Relaxed structures from a DFT study of interstitial H at the coincidence interface of Si-terminated CoSi2(111) with Ti(0001)

They can include metastable forms and reference structures, such as a clean host or a free molecule. Learned potentials proposed many of the starting structures, and made any amorphous part.

A slab (Co35HSi70Ti48, net moment 16.5 μB), relaxed in r2SCAN with the first 33 atoms held:
154
Lattice="9.3964 3.255 0 -7.5171 6.51 0 0 0 35.7" pbc="T T F"
Ti -2.58 3.977 13.349
Ti -0.26 5.552 13.349
Ti -2.784 6.773 13.349
Ti 3.94 2.814 13.506
Ti 2.346 4.963 13.506
Ti 5.004 5.27 13.506
Ti 0.183 2.941 13.698
Ti -5.062 4.899 13.698
Ti -0.744 8.462 13.698
Ti 1.878 1.007 14.305
Ti 7.6 4.387 14.305
Ti 1.812 7.653 14.305
Si -1.721 3.299 15.64
Si 1.962 3.299 15.58
Si 5.573 3.314 15.58
Si -3.801 6.369 15.64
Si 3.755 6.434 15.58
Si -0.102 6.635 15.64
Si 0.005 0.009 15.672
Co 3.778 2.088 16.165
Co -1.875 5.434 16.181
Co 1.797 5.467 16.165
Co 5.714 5.493 16.165
Co 0.105 2.149 16.272
Co -5.709 5.362 16.272
Co -0.02 8.791 16.272
Si 3.763 4.349 17.016
Si 1.924 1.046 17.115
Si -3.763 4.343 17.086
Si 0.015 4.344 17.086
Si 7.544 4.408 17.115
Si -1.876 7.615 17.086
Si 1.822 7.593 17.115
Ti 4.766 1.653 6.497
Ti 3.785 4.332 6.507
Ti 0.969 4.817 6.501
Ti -1.859 5.415 6.533
Ti 5.607 6.524 6.5
Ti 1.9 2.094 6.627
Ti -0.934 2.645 6.596
Ti 6.665 3.823 6.633
Ti -4.721 6.005 6.586
Ti 2.782 7.082 6.62
Ti 0.079 7.599 6.587
Ti -7.496 6.505 6.834
Ti -2.19 3.768 8.728
Ti 2.55 5.443 8.747
Ti -0.268 5.954 8.726
Ti -3.124 6.529 8.723
Ti 3.435 2.711 8.751
Ti 0.648 3.251 8.767
Ti -4.988 4.333 8.757
Ti 5.358 4.845 8.754
Ti -1.237 8.668 8.762
Ti 1.569 0.573 9.025
Ti 8.142 4.297 9.04
Ti 1.622 8.123 9.017
Ti 4.802 1.739 11.083
Ti 3.772 4.346 11.1
Ti 1.001 4.757 11.082
Ti -1.869 5.431 11.13
Ti 5.508 6.541 11.081
Ti -0.962 2.743 11.264
Ti -4.648 5.992 11.266
Ti 0.013 7.56 11.268
Ti 1.927 2.109 11.479
Ti 6.625 3.872 11.481
Ti 2.753 7.061 11.478
Ti 0.008 0.01 12.13
Si 3.769 2.167 18.546
Si -1.873 5.433 18.547
Si 1.871 5.435 18.545
Si 5.65 5.445 18.544
Si 0.029 2.181 18.59
Si -5.643 5.412 18.59
Si -0.008 8.71 18.59
Co -3.748 4.348 19.349
Co 3.763 4.348 19.279
Co 1.905 1.086 19.362
Co 0.003 4.354 19.35
Co 7.517 4.372 19.363
Co -1.876 7.6 19.35
Co 1.866 7.589 19.363
Si 0.004 0.008 20.118
Si -1.873 3.277 20.13
Si 1.891 3.266 20.111
Si 5.636 3.268 20.11
Si -3.742 6.51 20.126
Si -0.006 6.513 20.13
Si 3.763 6.51 20.107
Si 3.764 4.349 21.619
Si 1.886 1.091 21.662
Si -3.751 4.347 21.656
Si 0.009 4.352 21.658
Si 7.522 4.355 21.663
Si -1.877 7.605 21.66
Si 1.88 7.604 21.662
Co 0.002 0.009 22.415
Co -1.869 3.268 22.427
Co 1.892 3.263 22.408
Co 5.638 3.267 22.408
Co -3.755 6.514 22.421
Co 0.003 6.521 22.427
Co 3.762 6.512 22.401
Si 0.01 2.178 23.176
Si 3.765 2.176 23.178
Si -5.637 5.427 23.168
Si -1.876 5.434 23.188
Si 1.885 5.429 23.171
Si 5.641 5.434 23.17
Si 0 8.692 23.182
Si -0.005 0.006 24.721
Si -1.875 3.272 24.73
Si 1.891 3.255 24.718
Si 5.641 3.264 24.718
Si -3.757 6.514 24.721
Si 0.003 6.516 24.728
Si 3.761 6.513 24.71
Co 0.006 2.18 25.474
Co 3.772 2.168 25.482
Co -5.641 5.426 25.464
Co -1.877 5.444 25.492
Co 1.885 5.425 25.47
Co 5.642 5.435 25.469
Co -0.006 8.684 25.486
Si 1.883 1.086 26.259
Si -3.757 4.347 26.261
Si 0.005 4.345 26.268
Si 3.767 4.342 26.259
Si 7.521 4.347 26.263
Si -1.871 7.603 26.301
Si 1.878 7.594 26.259
Si 0.008 2.177 27.777
Si 3.762 2.172 27.776
Si -5.653 5.42 27.753
Si -1.881 5.434 27.782
Si 1.891 5.426 27.771
Si 5.642 5.441 27.769
Si -0.009 8.679 27.791
Co 1.893 1.083 28.548
Co 3.766 4.334 28.55
Co 7.527 4.346 28.55
Co 1.884 7.599 28.548
Co -0.004 4.35 28.559
Co -3.758 4.356 28.551
Co -1.876 7.601 28.657
Si 0.01 0.008 29.206
Si -1.883 3.257 29.202
Si 1.878 3.258 29.2
Si 5.652 3.306 29.196
Si -3.794 6.493 29.214
Si 0.045 6.5 29.199
Si 3.765 6.51 29.21
H -2.499 7.243 30.075

A slab (Co35HSi70Ti48, net moment 15.6 μB), relaxed in r2SCAN with the first 33 atoms held:
154
Lattice="9.3964 3.255 0 -7.5171 6.51 0 0 0 35.7" pbc="T T F"
Ti -2.58 3.977 13.349
Ti -0.26 5.552 13.349
Ti -2.784 6.773 13.349
Ti 3.94 2.814 13.506
Ti 2.346 4.963 13.506
Ti 5.004 5.27 13.506
Ti 0.183 2.941 13.698
Ti -5.062 4.899 13.698
Ti -0.744 8.462 13.698
Ti 1.878 1.007 14.305
Ti 7.6 4.387 14.305
Ti 1.812 7.653 14.305
Si -1.721 3.299 15.64
Si 1.962 3.299 15.58
Si 5.573 3.314 15.58
Si -3.801 6.369 15.64
Si 3.755 6.434 15.58
Si -0.102 6.635 15.64
Si 0.005 0.009 15.672
Co 3.778 2.088 16.165
Co -1.875 5.434 16.181
Co 1.797 5.467 16.165
Co 5.714 5.493 16.165
Co 0.105 2.149 16.272
Co -5.709 5.362 16.272
Co -0.02 8.791 16.272
Si 3.763 4.349 17.016
Si 1.924 1.046 17.115
Si -3.763 4.343 17.086
Si 0.015 4.344 17.086
Si 7.544 4.408 17.115
Si -1.876 7.615 17.086
Si 1.822 7.593 17.115
H 1.41 0.5 5.574
Ti 4.705 1.646 6.511
Ti 3.726 4.307 6.507
Ti 0.915 4.797 6.491
Ti -1.921 5.411 6.528
Ti 5.551 6.52 6.497
Ti 1.836 2.06 6.643
Ti -1.002 2.653 6.605
Ti 6.617 3.807 6.614
Ti -4.798 5.997 6.596
Ti 2.728 7.051 6.623
Ti 0.027 7.591 6.569
Ti 1.873 9.757 6.805
Ti -2.258 3.773 8.731
Ti 5.306 4.83 8.734
Ti 2.489 5.414 8.742
Ti -0.32 5.944 8.707
Ti -3.181 6.517 8.732
Ti -1.279 8.657 8.749
Ti 3.377 2.693 8.774
Ti 0.59 3.245 8.779
Ti 4.346 7.566 8.773
Ti 8.09 4.294 9.022
Ti 1.565 8.108 8.997
Ti 1.491 0.56 9.088
Ti 4.785 1.734 11.083
Ti 3.758 4.345 11.098
Ti 0.98 4.76 11.082
Ti -1.88 5.429 11.129
Ti 5.493 6.528 11.083
Ti -0.976 2.73 11.27
Ti -4.659 5.982 11.263
Ti -0.005 7.554 11.264
Ti 1.918 2.113 11.483
Ti 6.608 3.863 11.476
Ti 2.738 7.068 11.476
Ti 0.003 0.009 12.124
Si 3.77 2.168 18.545
Si -1.874 5.434 18.546
Si 1.871 5.435 18.545
Si 5.65 5.446 18.545
Si 0.029 2.181 18.59
Si -5.643 5.413 18.59
Si -0.008 8.709 18.59
Co -3.749 4.348 19.35
Co 3.763 4.349 19.28
Co 1.906 1.087 19.363
Co 0.003 4.354 19.35
Co 7.517 4.372 19.363
Co -1.877 7.6 19.35
Co 1.867 7.588 19.363
Si 0.005 0.008 20.119
Si -1.873 3.276 20.13
Si 1.891 3.267 20.111
Si 5.636 3.268 20.111
Si -3.742 6.51 20.13
Si -0.007 6.513 20.13
Si 3.763 6.511 20.111
Si 3.764 4.35 21.619
Si 1.887 1.092 21.662
Si -3.753 4.347 21.656
Si 0.007 4.352 21.657
Si 7.522 4.354 21.662
Si -1.878 7.605 21.657
Si 1.88 7.603 21.662
Co 0.004 0.009 22.416
Co -1.871 3.265 22.428
Co 1.89 3.265 22.409
Co 5.638 3.267 22.409
Co -3.756 6.514 22.427
Co 0.001 6.521 22.428
Co 3.762 6.512 22.409
Si 0.01 2.178 23.174
Si 3.764 2.177 23.172
Si -5.637 5.427 23.174
Si -1.876 5.433 23.181
Si 1.883 5.431 23.172
Si 5.64 5.433 23.172
Si 0 8.692 23.175
Si 0.003 0.006 24.721
Si -1.876 3.262 24.729
Si 1.883 3.262 24.718
Si 5.64 3.261 24.718
Si -3.756 6.514 24.728
Si 0.001 6.516 24.728
Si 3.761 6.514 24.718
Co 0.005 2.176 25.476
Co 3.762 2.175 25.474
Co -5.636 5.427 25.476
Co -1.877 5.43 25.483
Co 1.881 5.43 25.474
Co 5.64 5.43 25.474
Co 0.001 8.687 25.477
Si 1.883 1.087 26.261
Si -3.756 4.342 26.264
Si 0.004 4.343 26.264
Si 3.762 4.343 26.259
Si 7.522 4.345 26.262
Si -1.876 7.6 26.264
Si 1.882 7.598 26.262
Si 0.002 2.174 27.779
Si 3.76 2.174 27.777
Si -5.637 5.429 27.779
Si -1.878 5.429 27.783
Si 1.881 5.43 27.778
Si 5.64 5.429 27.778
Si 0.002 8.685 27.779
Co 1.882 1.087 28.548
Co 3.761 4.343 28.545
Co 7.52 4.344 28.549
Co 1.88 7.598 28.549
Co -3.757 4.342 28.551
Co 0.003 4.343 28.551
Co -1.878 7.599 28.551
Si 0.002 0.003 29.204
Si -1.877 3.258 29.205
Si 1.882 3.257 29.202
Si 5.64 3.259 29.202
Si -3.757 6.512 29.204
Si 0.001 6.513 29.205
Si 3.76 6.513 29.203

A slab (Co35HSi70Ti48, net moment 15.7 μB), relaxed in r2SCAN with the first 33 atoms held:
154
Lattice="9.3964 3.255 0 -7.5171 6.51 0 0 0 35.7" pbc="T T F"
Ti -2.58 3.977 13.349
Ti -0.26 5.552 13.349
Ti -2.784 6.773 13.349
Ti 3.94 2.814 13.506
Ti 2.346 4.963 13.506
Ti 5.004 5.27 13.506
Ti 0.183 2.941 13.698
Ti -5.062 4.899 13.698
Ti -0.744 8.462 13.698
Ti 1.878 1.007 14.305
Ti 7.6 4.387 14.305
Ti 1.812 7.653 14.305
Si -1.721 3.299 15.64
Si 1.962 3.299 15.58
Si 5.573 3.314 15.58
Si -3.801 6.369 15.64
Si 3.755 6.434 15.58
Si -0.102 6.635 15.64
Si 0.005 0.009 15.672
Co 3.778 2.088 16.165
Co -1.875 5.434 16.181
Co 1.797 5.467 16.165
Co 5.714 5.493 16.165
Co 0.105 2.149 16.272
Co -5.709 5.362 16.272
Co -0.02 8.791 16.272
Si 3.763 4.349 17.016
Si 1.924 1.046 17.115
Si -3.763 4.343 17.086
Si 0.015 4.344 17.086
Si 7.544 4.408 17.115
Si -1.876 7.615 17.086
Si 1.822 7.593 17.115
H 0.319 1.513 5.543
Ti 4.748 1.673 6.511
Ti -3.794 3.287 6.513
Ti 3.767 4.354 6.524
Ti 0.962 4.849 6.504
Ti -1.865 5.435 6.543
Ti 1.867 2.112 6.591
Ti -0.929 2.655 6.555
Ti 6.638 3.843 6.634
Ti -4.721 6.018 6.592
Ti 2.769 7.112 6.643
Ti 0.074 7.628 6.605
Ti 0.007 0.032 6.797
Ti -2.191 3.785 8.725
Ti -0.272 5.982 8.732
Ti -3.129 6.546 8.735
Ti 6.268 2.184 8.77
Ti 3.414 2.732 8.753
Ti 0.636 3.274 8.752
Ti -4.993 4.352 8.771
Ti 5.343 4.864 8.767
Ti 2.534 5.473 8.761
Ti 1.563 0.591 9.002
Ti 8.129 4.324 9.017
Ti 1.618 8.162 9.041
Ti 4.793 1.749 11.084
Ti 3.762 4.351 11.103
Ti 0.992 4.759 11.082
Ti -1.873 5.434 11.131
Ti 5.507 6.548 11.086
Ti -0.968 2.748 11.26
Ti -4.661 6.002 11.27
Ti 0.003 7.566 11.267
Ti 1.921 2.117 11.469
Ti 6.625 3.875 11.481
Ti 2.748 7.062 11.479
Ti 0.004 0.01 12.126
Si 3.77 2.168 18.545
Si -1.874 5.434 18.546
Si 1.871 5.435 18.545
Si 5.65 5.446 18.545
Si 0.029 2.181 18.59
Si -5.643 5.413 18.59
Si -0.008 8.709 18.59
Co -3.749 4.348 19.35
Co 3.763 4.349 19.28
Co 1.906 1.086 19.363
Co 0.003 4.353 19.35
Co 7.517 4.372 19.363
Co -1.877 7.6 19.35
Co 1.867 7.588 19.363
Si 0.005 0.008 20.119
Si -1.873 3.276 20.13
Si 1.891 3.267 20.111
Si 5.636 3.268 20.111
Si -3.742 6.51 20.13
Si -0.007 6.513 20.13
Si 3.763 6.51 20.111
Si 3.764 4.35 21.619
Si 1.887 1.092 21.662
Si -3.753 4.346 21.656
Si 0.007 4.352 21.657
Si 7.522 4.354 21.662
Si -1.878 7.605 21.657
Si 1.88 7.603 21.662
Co 0.004 0.009 22.416
Co -1.871 3.265 22.428
Co 1.89 3.265 22.409
Co 5.638 3.267 22.409
Co -3.755 6.514 22.427
Co 0.001 6.521 22.428
Co 3.762 6.512 22.409
Si 0.01 2.178 23.174
Si 3.764 2.177 23.172
Si -5.637 5.427 23.174
Si -1.876 5.433 23.181
Si 1.883 5.431 23.172
Si 5.64 5.433 23.172
Si 0 8.692 23.175
Si 0.003 0.006 24.721
Si -1.876 3.262 24.728
Si 1.883 3.261 24.718
Si 5.64 3.261 24.718
Si -3.756 6.514 24.728
Si 0.001 6.516 24.728
Si 3.761 6.514 24.718
Co 0.005 2.176 25.476
Co 3.762 2.175 25.474
Co -5.636 5.427 25.476
Co -1.877 5.43 25.483
Co 1.881 5.429 25.474
Co 5.64 5.43 25.474
Co 0.001 8.687 25.477
Si 1.883 1.087 26.261
Si -3.756 4.342 26.264
Si 0.004 4.343 26.264
Si 3.762 4.343 26.259
Si 7.522 4.344 26.261
Si -1.876 7.6 26.264
Si 1.882 7.598 26.262
Si 0.002 2.174 27.779
Si 3.76 2.174 27.777
Si -5.637 5.428 27.779
Si -1.878 5.429 27.783
Si 1.881 5.43 27.778
Si 5.64 5.429 27.778
Si 0.002 8.685 27.779
Co 1.882 1.087 28.548
Co 3.761 4.343 28.545
Co 7.52 4.344 28.549
Co 1.88 7.598 28.549
Co -3.757 4.342 28.551
Co 0.003 4.343 28.551
Co -1.878 7.599 28.551
Si 0.002 0.003 29.204
Si -1.877 3.258 29.205
Si 1.882 3.257 29.202
Si 5.64 3.259 29.203
Si -3.757 6.512 29.204
Si 0.001 6.513 29.205
Si 3.76 6.513 29.203

A slab (Co35HSi70Ti48, net moment 16.5 μB), relaxed in r2SCAN with the first 33 atoms held:
154
Lattice="9.3964 3.255 0 -7.5171 6.51 0 0 0 35.7" pbc="T T F"
Ti -2.58 3.977 13.349
Ti -0.26 5.552 13.349
Ti -2.784 6.773 13.349
Ti 3.94 2.814 13.506
Ti 2.346 4.963 13.506
Ti 5.004 5.27 13.506
Ti 0.183 2.941 13.698
Ti -5.062 4.899 13.698
Ti -0.744 8.462 13.698
Ti 1.878 1.007 14.305
Ti 7.6 4.387 14.305
Ti 1.812 7.653 14.305
Si -1.721 3.299 15.64
Si 1.962 3.299 15.58
Si 5.573 3.314 15.58
Si -3.801 6.369 15.64
Si 3.755 6.434 15.58
Si -0.102 6.635 15.64
Si 0.005 0.009 15.672
Co 3.778 2.088 16.165
Co -1.875 5.434 16.181
Co 1.797 5.467 16.165
Co 5.714 5.493 16.165
Co 0.105 2.149 16.272
Co -5.709 5.362 16.272
Co -0.02 8.791 16.272
Si 3.763 4.349 17.016
Si 1.924 1.046 17.115
Si -3.763 4.343 17.086
Si 0.015 4.344 17.086
Si 7.544 4.408 17.115
Si -1.876 7.615 17.086
Si 1.822 7.593 17.115
Ti 4.749 1.663 6.499
Ti 3.766 4.342 6.508
Ti 0.953 4.829 6.501
Ti -1.876 5.427 6.533
Ti 5.59 6.534 6.502
Ti 1.882 2.102 6.629
Ti -0.951 2.657 6.593
Ti 6.646 3.833 6.628
Ti -4.737 6.014 6.59
Ti 2.765 7.093 6.625
Ti 0.065 7.612 6.587
Ti 0.005 0.004 6.836
Ti -2.204 3.78 8.727
Ti -0.282 5.966 8.724
Ti -3.138 6.538 8.726
Ti 3.418 2.721 8.752
Ti 0.631 3.263 8.765
Ti -5.004 4.342 8.763
Ti 5.342 4.853 8.754
Ti 2.533 5.453 8.751
Ti -1.251 8.679 8.76
Ti 1.553 0.582 9.029
Ti 8.125 4.311 9.03
Ti 1.609 8.135 9.023
Ti 4.795 1.743 11.082
Ti 3.763 4.348 11.101
Ti 0.991 4.759 11.082
Ti -1.874 5.433 11.13
Ti 5.503 6.543 11.082
Ti -0.971 2.743 11.266
Ti -4.654 5.995 11.266
Ti 0.003 7.559 11.266
Ti 1.921 2.112 11.479
Ti 6.622 3.87 11.481
Ti 2.748 7.063 11.479
Ti 0.004 0.011 12.131
Si 3.769 2.168 18.547
Si -1.875 5.434 18.545
Si 1.871 5.434 18.546
Si 5.651 5.445 18.545
Si 0.028 2.182 18.592
Si -5.644 5.412 18.59
Si -0.009 8.709 18.59
Co 3.765 4.349 19.279
Co 0.001 4.355 19.348
Co 1.905 1.085 19.361
Co -3.749 4.348 19.351
Co 7.517 4.371 19.364
Co -1.878 7.599 19.351
Co 1.867 7.588 19.365
Si 0.004 0.008 20.122
Si -1.873 3.276 20.131
Si 1.891 3.267 20.113
Si 5.636 3.267 20.114
Si -3.743 6.51 20.13
Si -0.007 6.513 20.133
Si 3.763 6.509 20.112
Si 3.762 4.346 21.616
Si 1.885 1.094 21.659
Si -3.753 4.346 21.657
Si 0.01 4.352 21.653
Si 7.52 4.352 21.663
Si -1.877 7.603 21.658
Si 1.881 7.604 21.663
Co 0.002 0.012 22.422
Co -1.867 3.264 22.43
Co 1.889 3.264 22.41
Co 5.634 3.263 22.415
Co -3.758 6.516 22.428
Co 0.006 6.52 22.433
Co 3.76 6.508 22.411
Si 0.011 2.179 23.183
Si 3.76 2.177 23.181
Si -5.639 5.425 23.168
Si -1.877 5.434 23.175
Si 1.883 5.427 23.18
Si 5.642 5.431 23.166
Si 0 8.691 23.181
Si 0.001 0.005 24.724
Si -1.868 3.268 24.727
Si 1.884 3.26 24.708
Si 5.64 3.258 24.721
Si -3.765 6.516 24.727
Si 0.002 6.516 24.731
Si 3.764 6.503 24.717
Co 0.009 2.176 25.494
Co 3.759 2.176 25.492
Co -5.642 5.413 25.468
Co -1.885 5.441 25.475
Co 1.882 5.425 25.491
Co 5.655 5.43 25.467
Co 0.001 8.686 25.49
Si 1.883 1.077 26.235
Si -0.003 4.347 26.239
Si 3.77 4.346 26.234
Si -3.755 4.341 26.25
Si 7.526 4.343 26.264
Si -1.877 7.602 26.267
Si 1.88 7.593 26.264
Si 0.012 2.177 27.808
Si 3.753 2.177 27.806
Si -5.64 5.409 27.765
Si -1.891 5.439 27.77
Si 1.881 5.418 27.807
Si 5.657 5.433 27.764
Si 0.002 8.683 27.789
Co 1.884 1.058 28.498
Co -3.757 4.34 28.538
Co -0.02 4.354 28.501
Co 3.784 4.355 28.496
Co 7.53 4.345 28.557
Co -1.885 7.604 28.56
Co 1.879 7.586 28.556
Si -1.886 3.264 29.178
Si 1.883 3.256 29.216
Si 5.645 3.267 29.176
Si -7.51 6.503 29.176
Si -3.758 6.5 29.179
Si -0.008 6.512 29.177
Si 3.77 6.516 29.177
H 1.882 3.252 30.711
